Relaxed surfaces of SeAsNb8 (P21/m)

Miller indices refer to the conventional cell with roughly a = 7.2 Å, b = 3.4 Å, c = 15.1 Å, beta = 91.5°. A slab's termination, or an adsorbate's site, needn't be the most stable one. Unless it was free, the lattice is the bulk crystal's, which may come from another functional.

A (001) slab (2 As, 16 Nb and 2 Se atoms), relaxed in r2SCAN:
20
Lattice="3.3972 0 0 0 7.0473 0 0 0 28.3943" pbc="T T F"
Se 0.849 1.954 7.369
Nb 2.548 0.056 8.145
As 0.849 5.205 9
Nb 2.548 3.138 9.133
Nb 0.849 0.962 10.058
Nb 2.548 5.919 10.954
Nb 0.849 3.814 11.512
Nb 2.548 1.775 12.263
Nb 0.849 6.715 13.137
Nb 2.548 4.587 13.829
Nb 0.849 2.544 14.566
Nb 2.548 0.416 15.257
Nb 0.849 5.356 16.132
Nb 2.548 3.316 16.883
Nb 0.849 1.212 17.44
Nb 2.548 6.169 18.336
Nb 0.849 3.993 19.261
As 2.548 1.925 19.395
Nb 0.849 0.027 20.25
Se 2.548 5.177 21.026

A (211) slab (10 As, 80 Nb and 10 Se atoms), relaxed in r2SCAN:
100
Lattice="9.7893 0 0 2.2979 15.4238 0 0 0 26.236" pbc="T T F"
As 9.065 13.524 7.266
Se 4.098 15.229 7.366
Nb 7.187 11.726 7.905
Nb 4.585 12.567 7.863
Nb 11.713 13.456 7.851
Nb 6.622 14.651 7.887
Nb 9.911 11.096 8.008
Nb 2.723 10.414 8.119
Nb 5.358 9.4 8.208
Nb 8.075 8.798 8.364
Nb 3.713 7.28 8.522
Nb 10.724 8 8.452
Se 5.475 1.51 8.688
Nb 9.061 5.625 8.674
Nb 6.399 6.342 8.671
Nb 4.654 4.124 8.849
Nb 2.105 5.023 8.795
As 10.219 2.999 8.91
Nb 2.834 1.751 9.019
Nb 7.408 3.373 9.167
Se 11.343 14.998 9.93
Nb 9.359 13.157 10.049
As 6.675 13.289 9.976
Nb 4.22 14.47 9.955
Nb 4.9 11.311 10.248
Nb 2.243 12.245 10.187
Nb 7.587 10.679 10.393
Nb 10.236 9.914 10.473
Nb 3.12 9.063 10.554
Nb 5.824 8.302 10.698
Nb 8.514 7.563 10.751
Nb 1.449 6.79 10.869
Nb 4.128 5.941 10.972
Nb 9.557 4.514 11.142
Nb 6.812 5.192 11.054
Nb 5.12 2.711 11.206
Nb 2.395 3.625 11.17
Nb 0.52 1.43 11.33
Se 3.162 0.884 11.46
As 7.87 2.538 11.622
As 4.251 12.889 12.263
Nb 11.623 14.073 12.434
Se 8.976 14.512 12.367
Nb 2.558 10.899 12.634
Nb 9.686 11.814 12.592
Nb 6.986 12.719 12.558
Nb 5.274 10.293 12.798
Nb 10.597 8.633 12.946
Nb 7.932 9.524 12.886
Nb 6.202 7.124 13.144
Nb 3.527 7.903 13.092
Nb 1.797 5.503 13.35
Nb 8.922 6.394 13.29
Nb 4.455 4.734 13.438
Nb 9.832 3.213 13.644
Nb 7.171 4.128 13.602
Nb 2.743 2.308 13.678
Nb 7.895 0.954 13.802
Se 0.754 0.515 13.869
As 5.479 2.138 13.973
As 11.648 12.489 14.614
Se 6.567 14.143 14.776
Nb 9.209 13.596 14.906
Nb 4.609 12.316 15.03
Nb 9.962 10.513 15.094
Nb 7.334 11.402 15.066
Nb 2.917 9.835 15.182
Nb 5.601 9.086 15.264
Nb 8.281 8.237 15.367
Nb 3.905 6.725 15.538
Nb 1.215 7.464 15.485
Nb 6.61 5.964 15.682
Nb 2.142 4.348 15.843
Nb 9.283 5.112 15.763
Nb 7.486 2.782 16.05
Nb 4.829 3.716 15.988
Nb 0.37 1.869 16.187
Se 8.176 0.029 16.306
Nb 5.509 0.557 16.281
As 3.054 1.738 16.26
Nb 2.321 11.654 17.069
Nb 6.895 13.276 17.217
As 9.299 12.028 17.326
Nb 7.624 10.004 17.441
Nb 5.075 10.903 17.387
Se 4.254 13.516 17.548
Nb 3.33 8.684 17.565
Nb 10.458 9.402 17.562
Nb 6.017 7.747 17.714
Nb 8.795 7.027 17.784
Nb 1.655 6.229 17.872
Nb 4.371 5.627 18.028
Nb 7.006 4.613 18.117
Nb 9.607 3.93 18.228
Nb 3.107 0.376 18.349
Nb 2.542 3.301 18.331
Nb 7.806 1.571 18.385
Nb 5.144 2.459 18.373
Se 7.929 15.222 18.87
As 0.664 1.503 18.97

A (100) slab (4 As, 32 Nb and 4 Se atoms), relaxed in r2SCAN with the first 14 atoms held:
40
Lattice="3.3972 0 0 0 15.2195 0 0 0 28.5642" pbc="T T F"
Nb 0.849 11.789 12.022
Nb 0.849 4.364 12.324
Nb 2.548 9.561 12.859
As 2.548 2.476 13.038
Se 0.849 14.427 13.013
Nb 0.849 7.275 13.647
Nb 2.548 12.69 14.127
Nb 2.548 4.955 14.437
Nb 0.849 10.303 14.891
Nb 0.849 2.568 15.201
Nb 2.548 7.983 15.682
Se 2.548 0.831 16.315
As 0.849 12.782 16.291
Nb 0.849 5.697 16.47
Nb 2.548 4.777 7.526
Nb 0.849 9.977 7.978
Nb 0.849 2.748 8.263
Nb 2.548 7.952 8.526
Se 2.548 0.828 9.286
As 0.849 12.713 9.285
Nb 0.849 5.705 9.367
Nb 2.548 10.798 9.931
Nb 2.548 3.468 10.274
Nb 0.849 8.674 10.751
Nb 2.548 13.934 11.005
Nb 0.849 1.229 11.314
Nb 2.548 6.567 11.521
Nb 2.548 10.87 16.962
Nb 2.548 3.498 17.336
Nb 0.849 8.705 17.838
Nb 2.548 13.984 18.018
Nb 0.849 1.279 18.34
Nb 2.548 6.598 18.632
Nb 0.849 11.761 19
Nb 0.849 4.457 19.421
As 2.548 2.552 19.971
Nb 2.548 9.559 19.961
Se 0.849 14.45 20.065
Nb 0.849 7.435 20.57
Nb 2.548 12.522 20.834

A (10-1) slab (4 As, 32 Nb and 4 Se atoms), relaxed in r2SCAN with the first 13 atoms held:
40
Lattice="3.3972 0 0 0 16.7368 0 0 0 26.4767" pbc="T T F"
Nb 0.849 1.087 11.714
Nb 2.548 3.483 11.68
Nb 0.849 5.856 11.859
Nb 2.548 8.261 12.107
Nb 0.849 10.698 12.366
Se 0.849 15.23 12.4
Nb 2.548 13.185 12.678
As 2.548 1.447 13.798
Nb 0.849 3.46 13.946
Nb 2.548 5.774 14.134
Nb 0.849 8.031 14.344
Nb 2.548 10.345 14.532
As 0.849 12.357 14.68
As 2.548 4.464 7.474
Nb 0.849 6.514 7.532
Nb 2.548 8.776 7.755
Nb 0.849 10.961 7.941
Nb 2.548 13.152 8.075
As 0.849 15.144 8.359
Nb 0.849 3.624 9.369
Se 2.548 1.506 9.677
Nb 2.548 6.135 9.662
Nb 0.849 8.521 9.931
Nb 2.548 10.878 10.196
Nb 0.849 13.205 10.346
Nb 2.548 15.625 10.368
Nb 0.849 0.653 15.801
Se 2.548 15.331 15.937
Nb 2.548 3.105 16.134
Nb 0.849 5.497 16.434
Nb 2.548 7.889 16.638
Nb 0.849 10.284 16.768
Nb 2.548 12.803 16.789
Nb 0.849 14.917 17.856
Nb 2.548 0.573 18.02
Nb 0.849 2.813 18.243
Nb 2.548 5.236 18.5
Nb 0.849 7.71 18.769
Nb 2.548 10.023 18.834
Se 0.849 12.308 18.796

A (110) slab (8 As, 64 Nb and 8 Se atoms), relaxed in r2SCAN:
80
Lattice="7.8234 0 0 -0.0752 15.2193 0 0 0 28.0844" pbc="T T F"
Nb 6.191 12.256 7.757
As 3.552 12.648 7.845
Nb 7.278 9.603 8.244
Nb 4.74 10.279 8.639
Nb 0.628 6.68 8.795
Nb 1.363 13.789 8.94
Se 2.605 0.973 9.173
Nb 5.855 7.285 9.221
Nb 2.063 10.891 9.193
Nb 1.793 3.56 9.284
Se 6.591 14.397 9.337
Nb 7.166 4.376 9.676
Nb 3.309 8.099 9.807
Nb 7.349 11.753 9.992
Nb 0.241 1.243 10.25
Nb 4.441 4.954 10.279
Nb 4.673 12.714 10.42
Nb 0.619 8.721 10.498
As 5.73 2.441 10.695
Nb 1.85 5.726 10.987
Nb 5.839 9.542 11.088
As 2.079 12.771 11.109
Nb 3.076 2.556 11.355
Nb 7.047 6.496 11.582
Nb 3.276 10.306 11.657
Nb 7.537 13.971 11.834
Nb 0.382 3.432 12.097
Nb 4.425 7.259 12.185
Nb 0.641 10.882 12.328
Se 4.988 14.416 12.464
Se 1.36 0.791 12.561
Nb 5.627 4.29 12.686
Nb 1.856 7.965 12.859
Nb 5.868 11.784 12.949
Nb 6.594 1.275 13.153
Nb 3.003 4.912 13.336
Nb 7.01 8.68 13.497
Nb 3.24 12.663 13.525
As 4.264 2.43 13.915
Nb 0.404 5.634 14.006
Nb 4.394 9.571 14.078
As 0.534 12.775 14.169
Nb 1.558 2.542 14.56
Nb 5.611 6.524 14.588
Nb 1.795 10.292 14.749
Nb 6.027 13.929 14.931
Nb 6.753 3.421 15.136
Nb 2.941 7.24 15.226
Nb 6.994 10.915 15.398
Se 3.438 14.414 15.524
Se 7.633 0.789 15.62
Nb 4.157 4.323 15.756
Nb 0.373 7.946 15.899
Nb 4.415 11.772 15.988
Nb 5.085 1.233 16.251
Nb 1.522 4.899 16.427
Nb 5.575 8.708 16.503
Nb 1.722 12.649 16.729
As 2.719 2.433 16.976
Nb 6.782 5.663 16.996
Nb 2.948 9.479 17.098
As 6.891 12.764 17.39
Nb 4.179 6.484 17.586
Nb 0.124 2.491 17.664
Nb 0.356 10.25 17.806
Nb 4.557 13.962 17.834
Nb 5.272 3.452 18.092
Nb 1.489 7.106 18.277
Nb 5.455 10.829 18.408
Se 6.03 0.808 18.748
Nb 3.005 11.645 18.8
Nb 2.735 4.314 18.891
Nb 6.766 7.919 18.863
Se 2.192 14.232 18.912
Nb 3.435 1.416 19.144
Nb 4.17 8.525 19.29
Nb 0.057 4.926 19.445
Nb 5.344 5.602 19.84
As 1.246 2.557 20.239
Nb 6.43 2.949 20.328

A (210) slab (10 As, 80 Nb and 10 Se atoms), relaxed in r2SCAN:
100
Lattice="9.7893 0 0 -0.0601 15.2193 0 0 0 26.8184" pbc="T T F"
Nb 8.282 7.23 7.682
Se 9.208 14.287 7.747
Nb 1.294 6.588 7.816
As 4.4 12.626 7.911
Nb 3.998 5.763 8.089
Nb 6.684 5.013 8.161
Nb 9.476 4.448 8.344
Nb 1.952 13.811 8.34
Nb 2.251 3.576 8.536
Nb 7.04 12.606 8.48
Nb 9.716 11.725 8.615
Se 3.119 0.978 8.772
As 7.855 2.434 8.824
Nb 2.543 10.899 8.765
Nb 5.264 10.288 8.944
Nb 4.989 2.931 8.968
Nb 0.479 1.244 9.086
Nb 7.862 9.62 9.169
Nb 0.676 8.676 9.409
Nb 3.385 8.087 9.612
Nb 6.114 7.311 9.722
Nb 8.833 6.526 10.129
Nb 1.728 5.715 10.331
Se 6.663 14.45 10.297
Nb 9.331 13.939 10.421
Nb 4.403 5.022 10.55
As 1.988 12.743 10.586
Nb 7.15 4.342 10.73
Nb 4.669 12.672 10.708
Nb 0.007 3.439 10.915
Nb 7.349 11.77 10.973
Nb 2.755 2.552 11.074
Nb 0.223 10.85 11.186
Nb 7.945 1.293 11.416
Nb 2.931 10.255 11.39
As 5.505 2.447 11.509
Se 0.806 0.78 11.632
Nb 5.569 9.522 11.592
Nb 8.226 8.673 11.876
Nb 1.178 7.946 12.126
Nb 3.85 7.246 12.269
Nb 6.538 6.528 12.559
Se 4.266 14.39 12.744
Nb 9.208 5.639 12.761
Nb 2.08 4.922 12.949
As 9.341 12.739 12.915
Nb 6.915 13.96 12.919
Nb 4.801 4.34 13.211
Nb 2.289 12.648 13.24
Nb 7.457 3.434 13.413
Nb 4.987 11.758 13.406
Nb 0.367 2.544 13.578
Nb 7.643 10.851 13.608
Nb 5.53 1.231 13.899
As 3.104 2.452 13.904
Nb 0.575 10.269 13.87
Se 8.179 0.802 14.074
Nb 3.237 9.553 14.057
Nb 5.907 8.664 14.26
Nb 8.595 7.946 14.55
Nb 1.477 7.246 14.693
Nb 4.218 6.519 14.942
Nb 6.876 5.669 15.226
Se 1.85 14.411 15.187
As 6.94 12.744 15.31
Nb 9.514 4.936 15.428
Nb 4.499 13.899 15.402
Nb 2.432 4.342 15.632
Nb 9.69 12.64 15.745
Nb 5.096 3.421 15.846
Nb 2.648 11.752 15.903
Nb 7.775 2.519 16.111
Nb 5.294 10.85 16.088
As 0.667 2.448 16.232
Nb 8.042 10.169 16.268
Nb 3.114 1.252 16.398
Se 5.782 0.742 16.521
Nb 0.928 9.477 16.487
Nb 3.612 8.665 16.69
Nb 6.331 7.88 17.097
Nb 9.06 7.105 17.207
Nb 1.98 6.515 17.409
Nb 4.583 5.572 17.649
Nb 2.177 13.948 17.732
Nb 7.18 4.903 17.874
Nb 7.456 12.261 17.851
As 4.589 12.757 17.994
Se 9.326 14.214 18.046
Nb 0.112 4.292 18.054
Nb 2.729 3.466 18.204
Nb 5.405 2.585 18.338
Nb 0.405 11.615 18.282
Nb 0.704 1.38 18.479
Nb 2.969 10.744 18.475
Nb 8.447 9.428 18.729
Nb 5.761 10.178 18.657
As 8.045 2.566 18.908
Nb 1.361 8.603 19.002
Se 3.236 0.905 19.072
Nb 4.163 7.961 19.136

A (11-1) slab (8 As, 64 Nb and 8 Se atoms), relaxed in r2SCAN:
80
Lattice="7.8234 0 0 -1.5504 15.5168 0 0 0 26.8251" pbc="T T F"
Nb 4.866 11.943 7.753
As 2.159 12.422 7.833
Nb 3.227 7.622 8.011
Nb 1.819 3.154 8.104
Nb 0.695 8.283 8.219
Nb 7.206 4.105 8.348
Se 2.6 0.599 8.443
Nb 5.826 9.381 8.69
Nb -0.131 13.729 8.653
Nb 4.38 4.755 8.925
Se 5.109 14.386 8.924
Nb 3.208 10.214 9.075
Nb 1.805 5.606 9.37
Nb 0.579 10.93 9.414
Nb 0.231 1.089 9.466
As 5.756 2.376 9.663
Nb 7.038 6.494 9.724
Nb 5.883 11.91 10.065
Nb 3.065 2.561 10.281
Nb 4.374 7.345 10.253
Nb 3.229 12.925 10.333
Nb 1.793 8.187 10.665
Nb 0.379 3.599 10.861
As 0.618 13.123 10.973
Nb -0.812 9.001 11.098
Nb 5.624 4.558 11.283
Nb 6.066 14.471 11.454
Nb 4.39 9.96 11.603
Se 1.36 1.086 11.814
Nb 2.99 5.272 11.814
Nb 1.81 10.806 12.017
Se 3.515 15.021 11.994
Nb 6.599 1.682 12.308
Nb 0.392 6.138 12.305
Nb -0.823 11.523 12.531
Nb 5.61 7.11 12.731
As 4.276 2.964 12.859
Nb 4.397 12.531 12.971
Nb 2.95 7.938 13.207
Nb 1.571 3.189 13.441
Nb 1.752 13.521 13.384
Nb 0.373 8.771 13.618
Nb 6.749 4.179 13.854
As -0.953 13.745 13.966
Nb 5.536 9.6 14.094
Nb 4.146 5.187 14.295
Nb 2.931 10.571 14.521
Nb 4.547 15.027 14.517
Se 7.631 1.689 14.831
Nb 1.512 5.904 14.808
Se 3.513 0.107 15.011
Nb 0.333 11.437 15.012
Nb 6.756 6.75 15.223
Nb 5.08 2.238 15.371
Nb 5.523 12.151 15.542
Nb 4.134 7.709 15.727
As 2.705 3.587 15.852
Nb 2.944 13.11 15.964
Nb 1.53 8.523 16.16
Nb 0.093 3.785 16.492
Nb 0.257 14.148 16.544
Nb 6.772 9.365 16.572
Nb 5.264 4.8 16.76
Nb 4.108 10.216 17.101
As 5.39 14.334 17.162
Nb 4.642 0.104 17.359
Nb 2.743 5.78 17.411
Nb 1.517 11.103 17.455
Nb 0.115 6.496 17.75
Se 6.037 2.323 17.901
Nb -1.058 11.954 17.9
Nb 5.32 7.329 18.135
Nb 3.454 2.981 18.172
Se 2.273 0.593 18.382
Nb 3.94 12.604 18.477
Nb 2.627 8.427 18.606
Nb 1.504 13.555 18.721
Nb 0.096 9.088 18.814
As 1.163 4.287 18.992
Nb 6.28 4.767 19.072

A (011) slab (8 As, 64 Nb and 8 Se atoms), relaxed in r2SCAN:
80
Lattice="7.0473 0 0 -0.0834 15.5938 0 0 0 28.626" pbc="T T F"
As 5.106 3.801 7.224
Nb 0.568 4.757 7.752
Nb 3.511 5.878 7.958
Se 5.459 15.467 8.161
Nb 6.709 7.657 8.503
Nb 2.483 9.075 8.827
Nb 6.713 2.227 8.854
Nb 3.006 3.562 8.968
Nb 5.217 10.762 9.129
Nb 0.946 11.64 9.237
Nb 5.748 5.198 9.46
Nb 4.297 13.507 9.652
Nb 1.619 6.443 9.805
Nb 4.488 8 10.087
Nb 0.035 14.942 10.057
Se 1.803 1.378 10.167
Nb 0.318 9.397 10.475
As 5.072 2.929 10.685
Nb 3.215 10.971 10.77
Nb 0.785 3.903 10.892
Nb 6.15 12.413 11.136
As 1.899 13.395 11.073
Nb 3.679 5.353 11.226
Nb 6.595 6.948 11.61
Se 5.076 14.995 11.699
Nb 2.469 8.337 11.927
Nb 6.886 1.41 12.073
Nb 2.938 2.655 12.34
Nb 5.277 9.883 12.293
Nb 1.141 11.207 12.533
Nb 5.824 4.41 12.771
Nb 3.952 12.936 12.927
Nb 1.652 5.68 13.081
Nb 0.129 14.164 13.209
Nb 4.486 7.249 13.442
Se 1.866 0.606 13.629
Nb 0.341 8.671 13.76
As 5.117 2.197 14.004
Nb 3.247 10.241 14.101
Nb 0.849 3.156 14.203
Nb 6.115 11.698 14.423
Nb 3.717 4.612 14.524
As 1.847 12.656 14.622
Nb 6.623 6.183 14.866
Se 5.098 14.248 14.997
Nb 2.478 7.605 15.184
Nb 6.835 0.69 15.417
Nb 5.312 9.174 15.545
Nb 3.012 1.918 15.699
Nb 1.14 10.444 15.855
Nb 5.822 3.647 16.093
Nb 1.687 4.971 16.333
Nb 4.025 12.199 16.286
Nb 0.078 13.444 16.553
Nb 4.495 6.517 16.699
Se 1.804 15.452 16.926
Nb 0.369 7.906 17.016
Nb 3.285 9.501 17.4
Nb 0.814 2.44 17.49
As 5.065 1.458 17.553
Nb 6.179 10.95 17.734
Nb 3.749 3.883 17.856
As 1.892 11.924 17.941
Nb 6.646 5.457 18.151
Nb 2.476 6.854 18.539
Se 5.161 13.476 18.459
Nb 6.845 15.506 18.569
Nb 5.345 8.411 18.821
Nb 2.666 1.347 18.974
Nb 1.216 9.656 19.166
Nb 6.018 3.213 19.389
Nb 1.747 4.091 19.497
Nb 3.958 11.292 19.658
Nb 4.481 5.778 19.799
Nb 0.251 12.627 19.772
Nb 0.255 7.197 20.122
Se 1.421 14.98 20.465
Nb 3.453 8.976 20.668
Nb 6.396 10.096 20.874
As 1.858 11.052 21.402

A (212) slab (10 As, 80 Nb and 10 Se atoms), relaxed in r2SCAN:
100
Lattice="9.7893 0 0 4.6558 16.0038 0 0 0 24.6788" pbc="T T F"
Se 7.88 2.952 7.046
As 11.388 14.846 7.437
As 2.811 4.219 7.484
Nb 5.334 3.293 7.573
Nb 7.053 5.433 7.629
Nb 4.458 6.277 7.715
Nb 11.443 6.845 7.659
Se 1.759 0.43 7.779
Nb 9.851 4.536 7.788
Nb 8.784 7.55 7.777
Nb 6.058 8.529 7.77
Nb 3.263 9.233 7.803
Nb 10.428 10.003 7.82
Nb 7.711 10.613 7.774
Nb 5.032 11.637 7.841
Nb 12.237 12.334 7.819
Nb 9.541 12.955 7.815
Nb 6.9 13.762 7.895
Nb 14.008 14.671 8.035
Nb 8.954 15.873 8.231
Nb 2.9 2.199 9.547
Se 5.538 1.697 9.655
Nb 7.533 3.565 9.752
Nb 4.763 4.489 9.862
Nb 2.132 5.358 9.937
Nb 9.193 6.034 9.965
Nb 6.494 6.83 10.01
Nb 3.8 7.662 10.029
Nb 10.87 8.423 10.024
As 10.27 3.3 10.074
Nb 8.18 9.168 10.076
Nb 5.461 9.948 10.051
Nb 12.571 10.795 10.106
Nb 9.928 11.557 10.127
Nb 7.236 12.199 10.075
As 9.002 14.186 10.089
Nb 4.568 13.123 10.169
Nb 11.678 14.061 10.181
Nb 6.553 15.339 10.252
Se 13.663 15.864 10.325
Se 3.128 0.971 11.982
Nb 0.488 1.426 12.004
Nb 5.125 2.739 12.116
Nb 2.429 3.66 12.175
Nb 6.835 5.194 12.233
Nb 9.555 4.567 12.285
Nb 4.171 5.966 12.27
Nb 11.29 6.866 12.335
Nb 8.569 7.612 12.315
Nb 3.155 9.138 12.344
As 6.599 13.453 12.307
As 7.846 2.551 12.372
Nb 5.876 8.392 12.364
Nb 10.274 10.037 12.408
Nb 7.61 10.81 12.445
Nb 4.89 11.436 12.394
Nb 12.016 12.344 12.504
Nb 9.32 13.265 12.563
Nb 13.957 14.577 12.675
Se 11.317 15.033 12.697
Se 0.782 0.139 14.354
Nb 7.892 0.665 14.427
Nb 2.767 1.943 14.498
Nb 9.877 2.881 14.51
As 5.443 1.818 14.59
Nb 7.209 3.805 14.603
Nb 4.517 4.447 14.551
Nb 1.874 5.209 14.572
Nb 8.984 6.056 14.627
Nb 6.265 6.835 14.603
Nb 10.645 8.342 14.649
As 4.175 12.704 14.605
Nb 3.575 7.581 14.655
Nb 7.951 9.174 14.668
Nb 5.252 9.969 14.714
Nb 12.313 10.646 14.741
Nb 9.682 11.515 14.817
Nb 6.912 12.439 14.927
Se 8.907 14.307 15.024
Nb 11.545 13.805 15.131
Nb 5.491 0.131 16.447
Nb 0.437 1.333 16.644
Nb 7.545 2.242 16.784
Nb 9.413 4.366 16.838
Nb 4.904 3.049 16.864
Nb 2.208 3.67 16.86
Nb 6.734 5.39 16.905
Nb 4.017 6.001 16.858
Nb 11.182 6.771 16.875
Nb 8.387 7.475 16.909
Nb 5.661 8.454 16.901
Nb 4.594 11.468 16.891
Se 12.686 15.574 16.9
Nb 3.002 9.159 17.019
Nb 9.987 9.727 16.964
Nb 7.392 10.571 17.05
Nb 9.111 12.711 17.105
As 3.057 1.158 17.242
As 11.634 11.785 17.195
Se 6.566 13.052 17.633

A (11-2) slab (8 As, 64 Nb and 8 Se atoms), relaxed in r2SCAN with the first 31 atoms held:
80
Lattice="7.8234 0 0 -3.0256 16.3903 0 0 0 26.0684" pbc="T T F"
Nb 1.51 6.605 10.99
Nb 0.276 14.967 11.068
Nb -1.062 7.523 11.318
Nb 4.13 8.561 11.567
As -2.411 15.261 11.586
Se -0.161 2.466 11.776
Nb 6.129 0.266 11.86
Nb 1.473 9.456 11.862
Nb 5.092 3.142 12.203
Nb -1.101 10.343 12.201
Se 3.559 0.942 12.286
As 2.783 4.538 12.477
Nb 4.066 11.237 12.495
Nb 1.434 12.275 12.745
Nb 0.096 4.831 12.995
Nb -1.138 13.193 13.073
Nb 5.281 5.885 13.235
Nb 4.042 13.959 13.425
Nb 2.679 6.975 13.479
Nb 1.439 15.049 13.669
Nb 0.035 7.741 13.831
Nb -1.199 16.103 13.909
Nb 5.286 8.659 14.16
As 6.963 0.006 14.428
Nb 2.654 9.697 14.409
Se 6.187 3.602 14.618
Nb 4.654 1.402 14.701
Nb -0.002 10.592 14.703
Nb 3.617 4.278 15.045
Nb 5.247 11.478 15.043
Se 2.084 2.078 15.128
Nb 1.762 10.943 7.697
Nb 0.274 3.924 7.761
Nb -0.773 11.545 7.829
Nb 5.647 4.842 7.896
Nb 4.358 12.772 8.193
Nb 2.901 5.576 8.274
Nb 1.773 13.648 8.406
Se 1.006 1.434 8.467
Nb 0.348 6.475 8.532
As -0.923 14.089 8.52
Nb 5.569 7.41 8.737
Nb 2.922 8.297 9.051
Nb 4.616 15.49 9.152
Se 2.085 16.203 9.342
Nb 0.312 9.211 9.375
Nb 6.503 2.102 9.474
As 4.196 3.359 9.509
Nb 5.545 10.062 9.64
Nb 1.516 3.705 10.018
Nb 2.897 11.124 9.971
Nb 0.306 12.031 10.224
Nb 6.687 4.795 10.408
Nb 4.117 5.824 10.639
Nb -2.297 12.844 10.555
Nb 2.919 13.922 10.836
As 1.228 5.676 15.275
Nb 2.636 12.369 15.321
Nb 0.043 13.405 15.568
Nb -2.557 14.304 15.819
Nb 6.444 5.969 15.891
Nb 3.789 7.05 16.016
Nb 1.28 8.143 16.4
Nb 2.652 15.07 16.372
Nb 0.046 16.137 16.513
Nb -1.366 8.906 16.699
Nb 0.449 0.784 16.79
Nb 3.862 9.81 16.958
Nb 1.223 10.907 17.248
Nb 3.18 2.538 17.347
As 5.369 1.081 17.39
Se 4.534 4.812 17.532
Nb -1.398 11.799 17.483
Nb 1.922 5.409 17.644
Nb 3.903 12.617 17.699
Nb 1.19 13.436 17.987
Nb -1.535 14.61 18.088
Se 0.82 3.069 18.183
As -0.249 6.914 18.241
Nb 4.954 7.38 18.287
